Relaxed structures from a DFT study of interstitial H near the interface of monoclinic HfO2(001) on amorphous SiO2

They can include metastable forms and reference structures, such as a clean host or a free molecule. Learned potentials proposed many of the starting structures, and made any amorphous part.

A periodic cell (HHf50O178Si39, net moment 1 μB), relaxed in r2SCAN:
268
Lattice="11.4649 0 0 0.1224 11.5557 0 0 0 26.6217" pbc="T T T"
O 0.529 4.078 0.046
O 10.486 1.835 0.098
O 2.875 8.639 0.087
O 7.933 8.838 0.115
O 3.441 11.316 0.082
O 1.164 6.73 0.194
O 6.143 4.16 0.293
O 2.771 2.291 0.506
O 9.644 5.293 0.532
O 0.582 9.308 0.505
O 7.444 0.25 0.616
Hf 5.669 11.402 0.688
O 5.453 7.007 0.761
Hf 3.54 6.777 0.949
Hf 9.991 9.015 0.974
Hf 0.773 2.23 1.217
Hf 7.751 4.491 1.232
Hf 9.116 0.785 1.394
Hf 4.72 3.19 1.378
Hf 2.401 10.096 1.545
Hf 0.13 5.581 1.578
O 3.603 4.894 1.742
Hf 6.821 7.984 1.679
O 1.184 0.31 1.769
O 8.302 2.686 1.799
O 5.852 9.724 1.887
O 10.629 7.354 1.999
O 5.468 1.446 2.357
O 10.125 10.688 2.395
O 0.91 3.771 2.538
O 7.747 6.161 2.46
O 3.289 8.354 2.563
O 10.81 1.745 2.737
O 8.612 8.668 2.727
O 6.291 4.019 2.816
O 1.678 6.274 2.812
O 3.857 10.967 2.765
O 3.542 2.854 3.227
O 10.33 5.118 3.232
O 8.137 0.557 3.276
O 1.244 9.734 3.27
O 5.893 7.581 3.503
Hf 0.207 0.001 3.653
Hf 7.141 2.294 3.682
Hf 2.616 4.618 3.693
Hf 9.495 6.97 3.711
Hf 4.835 9.348 3.743
Hf 3.967 1.054 4.021
Hf 1.773 7.931 4.126
Hf 8.667 10.306 4.095
Hf 10.859 3.352 4.152
Hf 6.317 5.682 4.17
O 1.933 0.787 4.4
O 8.854 3.038 4.495
O 4.321 5.391 4.466
O 6.652 10.039 4.45
O 11.226 7.556 4.562
O 5.86 1.308 5.029
O 10.54 10.552 5.045
O 1.312 3.631 5.095
O 8.223 5.926 5.116
O 3.65 8.244 5.156
O 11.148 1.468 5.338
O 4.363 10.725 5.339
O 6.599 3.773 5.379
O 2.065 6.073 5.41
O 8.947 8.385 5.386
O 3.597 2.035 5.904
O 1.363 8.966 5.918
O 8.267 11.341 5.914
O 10.499 4.377 5.959
O 5.96 6.566 6.059
Hf 1.594 1.732 6.286
Hf 8.479 4.047 6.345
Hf 6.256 10.972 6.281
Hf 3.927 6.348 6.377
Hf 10.855 8.604 6.35
Hf 9.911 0.423 6.716
Hf 5.32 2.744 6.718
Hf 3.104 9.646 6.743
Hf 0.779 5.053 6.784
Hf 7.707 7.317 6.789
O 2.137 11.437 7.034
O 8.967 2.24 7.126
O 4.361 4.521 7.132
O 6.669 9.091 7.061
O 11.339 6.844 7.234
H 8.316 9.977 7.511
O 10.893 10.266 7.638
O 6.22 1.038 7.658
O 1.662 3.344 7.709
O 8.576 5.629 7.774
O 4.003 7.946 7.765
O 0.108 1.289 7.944
O 4.781 10.516 7.926
O 7.006 3.626 7.994
O 2.451 5.909 8.042
O 9.378 8.128 8.048
O 4.285 2.423 8.544
O 2.011 9.29 8.508
O 8.919 0.154 8.583
O 11.164 4.695 8.62
O 6.674 7.03 8.687
Hf 7.913 1.887 8.914
Hf 5.653 8.793 8.944
Hf 1.085 11.105 8.877
Hf 3.323 4.2 8.978
Hf 10.243 6.493 9.083
Hf 4.705 0.589 9.288
Hf 9.37 9.821 9.336
Hf 0.166 2.886 9.375
Hf 7.101 5.2 9.443
Hf 2.495 7.545 9.457
O 2.706 0.244 9.667
O 7.381 9.537 9.707
O 9.639 2.471 9.867
O 5.095 4.886 9.861
O 0.536 7.089 9.928
O 11.265 10.114 10.199
O 6.596 0.834 10.251
O 2.029 3.164 10.305
O 8.965 5.379 10.416
O 4.432 7.722 10.393
O 0.456 0.985 10.539
O 7.331 3.29 10.543
O 5.13 10.223 10.51
O 2.832 5.591 10.642
O 9.692 7.909 10.736
O 4.319 1.603 11.077
O 2.114 8.835 11.109
O 8.965 10.931 11.139
O 11.259 3.865 11.268
Hf 2.31 1.198 11.53
O 6.714 6.1 11.526
Hf 9.219 3.621 11.604
Hf 4.71 5.907 11.639
Hf 7.058 10.447 11.599
Hf 0.116 8.246 11.712
Hf 6.132 2.183 11.799
Hf 10.747 11.519 11.821
Hf 3.855 9.459 11.905
Hf 1.557 4.583 12.042
Hf 8.42 7.018 12.373
O 7.512 8.738 12.355
O 3.031 11.137 12.361
O 5.005 3.838 12.493
O 1.467 6.871 12.572
O 11.003 9.828 12.714
O 9.639 1.645 12.791
O 2.537 2.875 12.85
O 7.211 0.655 12.879
O 4.009 7.706 13.011
O 0.698 0.652 13.132
O 7.608 3.061 13.056
O 9.359 4.928 13.107
O 5.464 10.491 13.086
O 10.492 7.064 13.174
O 3.29 5.386 13.282
Si 3.995 3.08 13.548
O 4.774 1.574 13.617
Si 8.252 1.691 13.648
Si 2.716 6.878 13.597
O 0.486 4.777 13.671
Si 10.596 5.581 13.95
Si 5.034 0.023 14.247
O 1.599 9.816 14.261
O 8.09 6.936 14.359
Si 0.84 11.289 14.454
O 10.794 11.043 15.047
O 3.877 3.504 15.058
O 2.287 7.397 15.075
O 3.94 10.986 15.091
O 8.207 1.661 15.273
O 6.143 0.228 15.392
Si 1.587 8.79 15.533
O 8.935 9.152 15.539
O 10.414 5.396 15.552
O 1.543 0.416 15.694
Si 8.231 7.686 15.761
O 11.496 8.642 15.926
Si 10.338 9.794 15.989
Si 6.892 1.373 16.233
Si 2.902 11.107 16.308
O 5.997 2.728 16.421
O 6.767 7.849 16.407
Si 4.604 3.574 16.485
O 2.409 9.593 16.693
O 4.784 5.151 16.769
O 9.055 6.945 16.979
Si 10.268 5.885 17.083
O 3.533 2.963 17.518
O 10.239 10.351 17.488
O 3.423 0.309 17.568
O 0.175 6.591 17.575
O 7.206 0.779 17.704
O 4.574 7.707 17.652
Si 6.085 8.315 17.777
Si 4.213 6.142 17.923
O 6.318 9.903 17.859
O 2.635 5.976 18.121
O 10.017 4.725 18.234
Si 3.081 1.681 18.373
O 1.504 1.693 18.692
Si 7.033 11.076 18.714
Si 1.225 6.38 18.777
Si 10.069 10.587 19.063
O 6.661 7.7 19.18
O 4.994 5.657 19.252
O 8.47 10.676 19.368
O 10.737 0.377 19.465
O 1.381 7.733 19.628
O 3.98 1.726 19.697
Si 10.72 4.402 19.694
O 0.665 5.202 19.733
Si 0.386 1.475 19.85
O 10.768 9.375 19.889
O 5.948 11.374 19.873
O 11.026 2.849 19.974
Si 6.154 6.437 20.054
O 7.4 5.464 20.33
Si 0.749 8.93 20.483
O 1.825 10.154 20.452
Si 4.827 0.785 20.69
O 9.81 4.87 20.952
O 1.189 1.026 21.209
O 5.854 1.715 21.508
O 5.473 6.827 21.484
O 3.685 0.003 21.572
Si 8.338 5.019 21.569
Si 2.199 11.259 21.593
O 5.224 4.195 21.975
O 0.56 8.491 22.037
O 7.755 3.599 22.156
Si 6.252 3.004 22.372
Si 5.033 5.698 22.56
O 8.299 6.191 22.714
O 1.709 10.622 23.026
O 3.539 5.827 23.098
Si 0.745 9.336 23.403
O 6.055 2.479 23.901
O 5.994 5.816 23.858
O 10.769 9.804 23.946
Si 7.383 6.594 24.008
O 10.117 0.693 24.324
O 7.098 8.156 24.268
O 11.235 2.977 24.408
O 1.696 4.687 24.352
O 8.27 10.401 24.497
O 3.524 1.426 24.58
Si 3.21 5.176 24.555
O 1.335 8.403 24.585
O 10.692 5.49 24.754
Si 9.799 10.757 24.798
Si 4.8 2.428 24.897
O 4.126 3.885 24.93
Si 0.323 4.353 25.058
Si 11.084 1.603 25.198
O 8.127 6.014 25.334
Si 7.262 9.408 25.301
O 1.118 1.056 25.66
O 3.446 6.223 25.704
O 5.93 10.194 25.72
Si 9.677 6.207 25.781
Si 2.752 1.085 25.969
O 10.129 7.72 26
Si 1.375 8.214 26.185
O 5.209 1.825 26.367
O 9.967 10.761 26.417

A periodic cell (HHf50O178Si39, charge +1), relaxed in HSE06:
268
Lattice="11.4649 0 0 0.1224 11.5557 0 0 0 26.6217" pbc="T T T"
O 0.521 4.084 0.05
O 10.484 1.837 0.106
O 2.874 8.647 0.083
O 7.937 8.842 0.108
O 3.438 11.326 0.086
O 1.181 6.739 0.218
O 6.146 4.152 0.316
O 2.777 2.3 0.518
O 9.63 5.298 0.53
O 0.584 9.308 0.506
O 7.445 0.258 0.638
O 5.462 7.016 0.748
Hf 5.677 11.405 0.662
Hf 3.552 6.787 0.922
Hf 9.993 9.019 0.967
Hf 0.775 2.24 1.21
Hf 7.749 4.494 1.248
Hf 9.117 0.793 1.406
Hf 4.712 3.198 1.383
Hf 2.394 10.101 1.535
Hf 0.121 5.592 1.577
Hf 6.818 7.999 1.669
O 1.179 0.315 1.772
O 8.299 2.69 1.825
O 3.605 4.916 1.761
O 5.833 9.728 1.88
O 10.622 7.36 2.014
O 5.461 1.462 2.369
O 10.119 10.695 2.409
O 0.899 3.784 2.539
O 7.739 6.174 2.467
O 3.269 8.358 2.562
O 10.816 1.753 2.737
O 8.606 8.677 2.728
O 6.298 4.03 2.833
O 1.65 6.274 2.839
O 3.843 10.969 2.769
O 3.531 2.862 3.226
O 10.313 5.121 3.23
O 8.142 0.562 3.301
O 1.239 9.741 3.269
O 5.876 7.584 3.488
Hf 0.21 0.001 3.633
Hf 7.138 2.296 3.68
Hf 2.614 4.629 3.686
Hf 9.485 6.973 3.706
Hf 4.812 9.343 3.723
Hf 3.958 1.059 4.006
Hf 10.852 3.364 4.141
Hf 1.75 7.934 4.126
Hf 8.655 10.302 4.102
Hf 6.308 5.697 4.171
O 1.925 0.804 4.4
O 6.638 10.039 4.445
O 8.853 3.036 4.517
O 4.316 5.394 4.485
O 11.21 7.568 4.58
O 5.847 1.311 5.034
O 1.299 3.636 5.1
O 8.209 5.934 5.124
O 10.538 10.567 5.059
O 3.623 8.249 5.159
O 11.145 1.469 5.333
O 4.343 10.717 5.327
O 6.603 3.773 5.393
O 2.06 6.075 5.42
O 8.944 8.394 5.384
O 3.592 2.036 5.903
O 1.343 8.978 5.926
O 10.495 4.381 5.957
O 8.269 11.292 5.96
O 5.95 6.603 6.056
Hf 6.229 10.974 6.244
Hf 1.596 1.74 6.271
Hf 8.485 4.059 6.338
Hf 3.923 6.36 6.371
Hf 10.843 8.619 6.352
Hf 9.927 0.433 6.665
Hf 5.306 2.754 6.708
Hf 3.088 9.652 6.739
Hf 0.78 5.052 6.777
Hf 7.691 7.356 6.788
O 2.107 11.442 7.034
O 4.354 4.528 7.134
O 6.716 9.154 7.099
O 8.952 2.225 7.159
O 11.32 6.844 7.235
O 6.229 1.041 7.664
O 1.647 3.336 7.715
O 10.815 10.294 7.687
O 8.563 5.656 7.774
O 3.997 7.966 7.769
O 4.768 10.535 7.913
O 0.06 1.275 7.953
O 7.005 3.655 8.005
O 2.448 5.91 8.046
O 9.364 8.162 8.041
H 7.984 11.188 8.204
O 8.681 0.02 8.527
O 4.299 2.438 8.54
O 1.996 9.299 8.512
O 11.151 4.682 8.608
O 6.673 7.067 8.684
Hf 7.859 1.995 8.929
Hf 5.662 8.828 8.928
Hf 1.088 11.114 8.875
Hf 3.327 4.209 8.977
Hf 10.251 6.468 9.052
Hf 4.698 0.603 9.287
Hf 0.162 2.877 9.378
Hf 7.095 5.254 9.458
Hf 2.495 7.55 9.458
Hf 9.449 9.67 9.475
O 2.701 0.279 9.647
O 7.41 9.577 9.696
O 9.617 2.412 9.867
O 5.093 4.912 9.858
O 0.526 7.09 9.938
O 11.305 10.123 10.234
O 6.599 0.876 10.251
O 2.02 3.182 10.304
O 8.973 5.387 10.406
O 4.434 7.751 10.389
O 7.328 3.328 10.543
O 5.155 10.241 10.504
O 0.461 0.991 10.554
O 2.837 5.605 10.648
O 9.703 7.944 10.714
O 4.319 1.616 11.067
O 2.129 8.802 11.123
O 8.999 10.932 11.139
O 11.248 3.858 11.246
Hf 2.324 1.205 11.531
O 6.716 6.122 11.517
Hf 9.222 3.624 11.6
Hf 4.704 5.921 11.641
Hf 7.074 10.473 11.597
Hf 0.155 8.234 11.74
Hf 6.123 2.199 11.813
Hf 3.881 9.448 11.9
Hf 10.773 11.525 11.864
Hf 1.555 4.583 12.04
O 7.525 8.759 12.343
O 3.021 11.116 12.305
Hf 8.401 7.024 12.422
O 5.01 3.861 12.494
O 1.471 6.859 12.611
O 11.017 9.812 12.719
O 9.644 1.645 12.802
O 2.546 2.886 12.844
O 7.216 0.667 12.873
O 7.62 3.061 13.039
O 4.022 7.679 12.997
O 9.336 4.932 13.099
O 5.461 10.514 13.078
O 0.714 0.641 13.162
O 10.479 7.046 13.159
O 3.287 5.37 13.287
O 4.79 1.605 13.589
Si 3.995 3.113 13.553
O 0.458 4.752 13.645
Si 2.733 6.867 13.617
Si 8.256 1.698 13.653
Si 10.582 5.564 13.944
Si 5.042 0.057 14.237
O 1.618 9.819 14.277
O 8.064 6.933 14.374
Si 0.844 11.278 14.487
O 3.885 3.495 15.07
O 2.332 7.409 15.084
O 10.798 11.014 15.057
O 3.922 11.07 15.065
O 8.203 1.678 15.271
O 6.147 0.254 15.379
O 10.409 5.375 15.539
Si 1.638 8.803 15.555
O 8.991 9.091 15.55
O 1.522 0.406 15.734
Si 8.237 7.66 15.792
O 0.094 8.652 15.974
Si 10.368 9.768 16.018
Si 6.893 1.389 16.241
Si 2.919 11.136 16.315
O 6.005 2.744 16.428
O 6.781 7.865 16.427
Si 4.611 3.585 16.5
O 2.485 9.605 16.687
O 4.773 5.165 16.764
O 9.04 6.877 16.985
Si 10.265 5.833 17.084
O 3.548 2.979 17.537
O 10.231 10.325 17.506
O 3.438 0.339 17.568
O 0.168 6.545 17.564
O 7.203 0.78 17.699
O 4.584 7.709 17.658
Si 6.09 8.32 17.798
Si 4.21 6.15 17.928
O 6.325 9.905 17.88
O 2.633 5.995 18.129
O 10.026 4.67 18.224
Si 3.091 1.698 18.39
O 1.517 1.704 18.705
Si 7.037 11.086 18.724
Si 1.211 6.362 18.777
Si 10.07 10.591 19.077
O 4.996 5.654 19.246
O 6.664 7.694 19.19
O 10.753 0.377 19.444
O 8.475 10.701 19.377
O 1.331 7.716 19.627
O 3.985 1.729 19.714
Si 10.722 4.374 19.694
O 0.662 5.178 19.726
Si 0.398 1.465 19.856
O 10.754 9.387 19.919
O 5.956 11.389 19.878
O 11.034 2.831 19.999
Si 6.152 6.428 20.053
O 7.39 5.45 20.326
Si 0.731 8.916 20.496
O 1.826 10.119 20.461
Si 4.827 0.781 20.702
O 9.802 4.857 20.935
O 1.194 0.994 21.208
O 5.844 1.704 21.536
O 5.464 6.819 21.477
Si 8.334 5.007 21.557
Si 2.205 11.23 21.591
O 3.808 11.537 21.565
O 5.234 4.19 21.987
O 0.545 8.476 22.049
O 7.756 3.589 22.153
Si 6.257 2.998 22.379
Si 5.034 5.695 22.557
O 8.296 6.182 22.697
O 1.718 10.6 23.026
O 3.538 5.811 23.093
Si 0.747 9.326 23.405
O 6.062 2.484 23.914
O 5.992 5.839 23.852
Si 7.388 6.601 23.986
O 10.781 9.807 23.963
O 10.129 0.695 24.334
O 7.118 8.165 24.253
O 11.221 2.985 24.416
O 1.7 4.671 24.36
Si 3.211 5.167 24.547
O 8.282 10.409 24.497
O 3.526 1.434 24.588
O 1.33 8.394 24.591
O 10.703 5.5 24.762
Si 9.808 10.761 24.801
Si 4.803 2.432 24.899
O 4.13 3.887 24.944
Si 0.323 4.356 25.059
Si 11.082 1.614 25.206
O 8.135 6.026 25.311
Si 7.275 9.41 25.287
O 1.122 1.093 25.684
O 3.44 6.218 25.695
O 5.947 10.197 25.712
Si 9.675 6.207 25.776
Si 2.759 1.101 25.976
O 10.138 7.71 26.021
Si 1.376 8.213 26.186
O 5.2 1.826 26.373
O 9.965 10.764 26.423

A periodic cell (HHf50O178Si39, net moment 1 μB), relaxed in HSE06:
268
Lattice="11.4649 0 0 0.1224 11.5557 0 0 0 26.6217" pbc="T T T"
O 10.48 1.836 0.109
O 0.515 4.083 0.051
O 2.863 8.644 0.087
O 7.928 8.835 0.106
O 3.433 11.324 0.082
O 1.166 6.736 0.209
O 6.147 4.149 0.298
O 2.766 2.298 0.51
O 9.623 5.299 0.522
O 0.573 9.307 0.508
O 7.439 0.255 0.64
Hf 5.669 11.406 0.68
O 5.444 7.011 0.759
Hf 3.533 6.783 0.94
Hf 9.983 9.018 0.974
Hf 0.77 2.238 1.22
Hf 7.742 4.491 1.244
Hf 9.109 0.793 1.416
Hf 4.713 3.197 1.385
Hf 2.389 10.101 1.543
Hf 0.113 5.59 1.583
O 3.595 4.905 1.748
Hf 6.808 7.991 1.677
O 1.174 0.314 1.768
O 8.298 2.691 1.821
O 5.83 9.724 1.877
O 10.613 7.358 2.007
O 5.454 1.454 2.358
O 10.111 10.691 2.405
O 0.891 3.782 2.539
O 7.732 6.168 2.463
O 3.267 8.356 2.562
O 10.81 1.749 2.738
O 8.6 8.673 2.724
O 6.284 4.025 2.812
O 1.656 6.274 2.822
O 3.842 10.965 2.763
O 3.528 2.86 3.219
O 10.311 5.123 3.23
O 8.142 0.566 3.304
O 1.234 9.738 3.265
O 5.879 7.586 3.493
Hf 0.202 0 3.641
Hf 7.135 2.305 3.69
Hf 2.605 4.623 3.689
Hf 9.477 6.973 3.714
Hf 4.812 9.343 3.731
Hf 3.949 1.057 4.013
Hf 1.749 7.932 4.131
Hf 8.648 10.3 4.109
Hf 10.839 3.363 4.156
Hf 6.304 5.684 4.175
O 1.915 0.795 4.392
O 6.635 10.043 4.437
O 8.848 3.039 4.516
O 4.306 5.403 4.461
O 11.208 7.565 4.572
O 5.845 1.309 5.026
O 1.293 3.636 5.097
O 8.204 5.937 5.12
O 10.537 10.566 5.056
O 3.622 8.25 5.156
O 11.139 1.469 5.333
O 4.343 10.718 5.325
O 6.595 3.773 5.352
O 2.05 6.074 5.408
O 8.946 8.394 5.376
O 3.571 2.026 5.882
O 1.343 8.978 5.919
O 10.489 4.381 5.963
O 8.268 11.278 5.96
O 5.94 6.579 6.053
Hf 1.591 1.74 6.276
Hf 6.232 10.969 6.259
Hf 8.471 4.062 6.369
Hf 3.913 6.35 6.37
Hf 10.841 8.618 6.353
Hf 9.917 0.432 6.675
Hf 5.311 2.743 6.702
Hf 3.093 9.649 6.744
Hf 0.774 5.049 6.786
Hf 7.682 7.346 6.789
O 2.11 11.441 7.031
O 8.941 2.221 7.127
O 4.294 4.505 7.093
O 6.7 9.135 7.077
O 11.324 6.847 7.232
O 6.222 1.023 7.66
O 1.631 3.331 7.711
O 10.818 10.292 7.683
O 8.586 5.678 7.764
O 3.998 7.955 7.764
O 6.842 3.664 7.915
O 4.769 10.52 7.912
O 0.056 1.272 7.96
O 2.44 5.911 8.04
O 9.37 8.172 8.03
H 7.953 11.287 8.336
O 8.714 0.061 8.541
O 4.272 2.416 8.519
O 1.997 9.294 8.502
O 11.15 4.688 8.62
O 6.699 7.059 8.679
Hf 7.895 2.098 8.915
Hf 5.681 8.803 8.924
Hf 1.106 11.118 8.876
Hf 3.334 4.199 8.965
Hf 10.252 6.481 9.057
Hf 4.729 0.601 9.28
Hf 0.155 2.878 9.398
Hf 7.147 5.178 9.418
Hf 9.459 9.694 9.449
Hf 2.504 7.544 9.453
O 2.726 0.252 9.652
O 7.42 9.606 9.661
O 5.095 4.895 9.839
O 0.532 7.105 9.932
O 9.668 2.353 9.966
O 11.315 10.132 10.223
O 6.618 0.885 10.25
O 2.026 3.18 10.302
O 4.443 7.743 10.381
O 9.001 5.434 10.459
O 5.174 10.232 10.499
O 0.499 0.986 10.553
O 7.309 3.361 10.577
O 2.835 5.607 10.632
O 9.716 7.97 10.703
O 4.331 1.627 11.054
O 2.142 8.819 11.11
O 9.013 10.922 11.14
O 11.265 3.882 11.259
Hf 2.353 1.199 11.523
O 6.724 6.117 11.533
Hf 9.231 3.641 11.6
Hf 4.735 5.905 11.608
Hf 7.088 10.479 11.582
Hf 0.165 8.257 11.726
Hf 6.146 2.184 11.806
Hf 10.779 11.553 11.845
Hf 3.895 9.449 11.89
Hf 1.575 4.588 12.029
O 7.529 8.75 12.304
O 3.051 11.12 12.325
Hf 8.413 7.017 12.377
O 5.027 3.851 12.492
O 1.487 6.879 12.595
O 11.039 9.841 12.712
O 9.671 1.633 12.839
O 2.558 2.884 12.839
O 7.237 0.654 12.888
O 7.641 3.051 13.044
O 4.036 7.698 12.996
O 9.362 4.92 13.126
O 10.495 7.051 13.139
O 5.484 10.504 13.078
O 0.729 0.643 13.155
O 3.306 5.378 13.268
Si 4.01 3.106 13.539
O 4.796 1.593 13.591
Si 2.751 6.874 13.595
Si 8.274 1.691 13.661
O 0.496 4.775 13.653
Si 10.611 5.576 13.935
Si 5.052 0.046 14.228
O 1.627 9.809 14.269
O 8.077 6.941 14.351
Si 0.85 11.268 14.466
O 3.897 3.494 15.058
O 2.341 7.398 15.074
O 3.941 11.045 15.066
O 10.81 11.008 15.062
O 8.207 1.677 15.284
O 6.146 0.25 15.385
O 10.449 5.403 15.539
Si 1.643 8.788 15.54
O 8.991 9.094 15.558
O 1.532 0.394 15.718
Si 8.237 7.657 15.768
O 0.096 8.637 15.959
Si 10.378 9.761 16.011
Si 6.895 1.384 16.24
Si 2.922 11.118 16.3
O 6.003 2.737 16.442
O 6.78 7.864 16.412
Si 4.608 3.575 16.49
O 2.481 9.591 16.681
O 4.768 5.154 16.77
O 9.025 6.869 16.974
Si 10.266 5.846 17.078
O 3.536 2.965 17.521
O 10.251 10.313 17.506
O 3.431 0.32 17.563
O 0.147 6.577 17.596
O 4.582 7.701 17.648
O 7.203 0.773 17.703
Si 6.09 8.31 17.783
Si 4.2 6.145 17.922
O 6.321 9.896 17.882
O 2.621 5.996 18.122
O 10.031 4.671 18.213
Si 3.087 1.683 18.374
O 1.513 1.694 18.699
Si 7.038 11.077 18.719
Si 1.207 6.368 18.786
Si 10.074 10.581 19.072
O 4.975 5.654 19.249
O 6.658 7.682 19.178
O 10.748 0.372 19.449
O 8.477 10.686 19.368
O 1.347 7.712 19.649
O 3.985 1.719 19.697
Si 10.718 4.374 19.684
O 0.659 5.177 19.73
Si 0.395 1.462 19.85
O 10.759 9.381 19.921
O 5.961 11.381 19.881
O 11.031 2.83 19.988
Si 6.139 6.424 20.048
O 7.376 5.442 20.319
Si 0.735 8.917 20.503
O 1.826 10.123 20.462
Si 4.828 0.78 20.692
O 9.79 4.853 20.923
O 1.192 0.998 21.204
O 5.84 1.713 21.52
O 5.457 6.82 21.473
Si 8.324 5.008 21.55
Si 2.204 11.236 21.591
O 3.808 11.542 21.561
O 5.223 4.194 21.985
O 0.546 8.483 22.055
O 7.747 3.593 22.153
Si 6.246 3.001 22.377
Si 5.026 5.699 22.558
O 8.288 6.191 22.681
O 1.717 10.607 23.026
O 3.534 5.821 23.097
Si 0.743 9.336 23.411
O 5.993 5.841 23.845
O 6.049 2.477 23.905
Si 7.387 6.609 23.979
O 10.776 9.82 23.955
O 7.108 8.17 24.248
O 10.115 0.701 24.337
O 11.219 2.984 24.418
O 1.696 4.671 24.358
O 8.275 10.406 24.494
O 3.516 1.435 24.585
Si 3.205 5.172 24.553
O 1.325 8.405 24.595
O 10.702 5.5 24.758
Si 9.799 10.764 24.804
Si 4.794 2.431 24.899
O 4.128 3.89 24.93
Si 0.32 4.356 25.064
Si 11.077 1.613 25.211
O 8.138 6.029 25.295
Si 7.266 9.412 25.292
O 1.114 1.08 25.673
O 3.433 6.22 25.7
O 5.939 10.202 25.713
Si 9.674 6.212 25.773
Si 2.75 1.097 25.976
O 10.132 7.716 26.011
Si 1.365 8.214 26.191
O 5.193 1.827 26.368
O 9.959 10.762 26.422
